Relaxed surfaces of InTaO4 (P2/c)

Miller indices refer to the conventional cell with roughly a = 4.8 Å, b = 5.8 Å, c = 5.2 Å, beta = 91.4°. A slab's termination, or an adsorbate's site, needn't be the most stable one. Unless it was free, the lattice is the bulk crystal's, which may come from another functional.

A (001) slab (4 In, 16 O and 4 Ta atoms), relaxed in r2SCAN+rVV10:
24
Lattice="4.8322 0 0 0 5.7774 0 0 0 24.5574" pbc="T T F"
O 1.346 2.463 7.546
O 1.357 5.252 7.624
In 0.153 0.993 8.412
Ta 2.195 3.87 8.453
O 3.778 5.017 8.997
O 3.464 2.26 9.336
O 1.369 3.589 10.114
O 1.159 0.731 10.275
In 4.691 4.806 10.941
Ta 2.463 1.897 10.99
O 3.64 0.697 11.802
O 3.392 3.488 11.944
O 1.323 2.29 12.613
O 1.075 5.08 12.756
In 0.024 0.972 13.616
Ta 2.252 3.88 13.567
O 3.557 5.047 14.282
O 3.346 2.188 14.443
O 1.251 3.517 15.222
O 0.937 0.76 15.561
Ta 2.52 1.907 16.104
In 4.562 4.785 16.145
O 3.358 0.525 16.933
O 3.37 3.315 17.011

A (001) slab (6 In, 24 O and 6 Ta atoms), relaxed in r2SCAN+rVV10 with the first 16 atoms held:
36
Lattice="4.8322 0 0 0 5.7774 0 0 0 29.7103" pbc="T T F"
O 3.622 0.685 11.77
O 3.406 3.479 11.955
O 1.309 2.299 12.603
O 1.093 5.092 12.788
In 4.744 1.028 13.567
Ta 2.328 3.894 13.567
O 3.564 5.092 14.346
O 3.347 2.299 14.531
O 1.251 3.479 15.179
O 1.034 0.685 15.364
Ta 2.27 1.883 16.143
In 4.686 4.75 16.143
O 3.506 0.685 16.923
O 3.289 3.479 17.107
O 1.192 2.299 17.756
O 0.976 5.092 17.94
O 1.325 2.457 7.555
O 1.37 5.248 7.631
In 0.133 0.974 8.407
Ta 2.203 3.856 8.45
O 3.787 4.995 9.009
O 3.45 2.247 9.333
O 1.379 3.582 10.117
O 1.145 0.721 10.267
Ta 2.422 1.896 10.989
In 4.722 4.797 10.964
In 4.709 0.981 18.746
Ta 2.177 3.882 18.721
O 3.454 5.057 19.443
O 3.22 2.195 19.593
O 1.149 3.53 20.377
O 0.811 0.782 20.701
Ta 2.395 1.922 21.26
In 4.465 4.803 21.303
O 3.228 0.529 22.079
O 3.274 3.321 22.155
